Relaxed crystal structures

NiCu2Be3 (P-3m1), relaxed in r2SCAN:
{"group": "P-3m1", "cell": {"a": 3.741, "c": 4.587}, "sites": [["Ni", "1a", 0, 0, 0], ["Cu", "2d", "1/3", "2/3", 0.3307], ["Be", "1b", 0, 0, 0.5], ["Be", "2d", "1/3", "2/3", 0.8392]]}

RhCu2Be3 (P4/mmm), relaxed in r2SCAN:
{"group": "P4/mmm", "cell": {"a": 2.749, "c": 7.936}, "sites": [["Rh", "1a", 0, 0, 0], ["Cu", "2g", 0, 0, 0.3377], ["Be", "1d", 0.5, 0.5, 0.5], ["Be", "2h", 0.5, 0.5, 0.1642]]}

PdCu2Be3 (P-3m1), relaxed in r2SCAN:
{"group": "P-3m1", "cell": {"a": 3.85, "c": 4.756}, "sites": [["Pd", "1a", 0, 0, 0], ["Cu", "2d", "1/3", "2/3", 0.3377], ["Be", "1b", 0, 0, 0.5], ["Be", "2d", "1/3", "2/3", 0.8241]]}

PtCu3Be4 (Im-3m), relaxed in r2SCAN:
{"group": "Im-3m", "cell": {"a": 5.454}, "sites": [["Pt", "2a", 0, 0, 0], ["Cu", "6b", 0, 0.5, 0.5], ["Be", "8c", 0.25, 0.25, 0.25]]}

Cu16Be16H (I4/mmm), no spin, relaxed in r2SCAN:
{"group": "I4/mmm", "cell": {"a": 7.517, "c": 10.955}, "sites": [["H", "2a", 0, 0, 0], ["Cu", "4e", 0, 0, 0.1459], ["Cu", "4e", 0, 0, 0.3767], ["Cu", "16m", 0.249, 0.249, 0.1249], ["Cu", "8g", 0, 0.5, 0.1223], ["Be", "8i", 0.2466, 0, 0], ["Be", "8j", 0.2511, 0.5, 0], ["Be", "16n", 0, 0.2568, 0.2526]]}

LiMg3Cu4Sb4 (P-43m), relaxed in r2SCAN:
{"group": "P-43m", "cell": {"a": 6.141}, "sites": [["Li", "1a", 0, 0, 0], ["Mg", "3c", 0, 0.5, 0.5], ["Sb", "1b", 0.5, 0.5, 0.5], ["Sb", "3d", 0.5, 0, 0], ["Cu", "4e", 0.247, 0.247, 0.247]]}
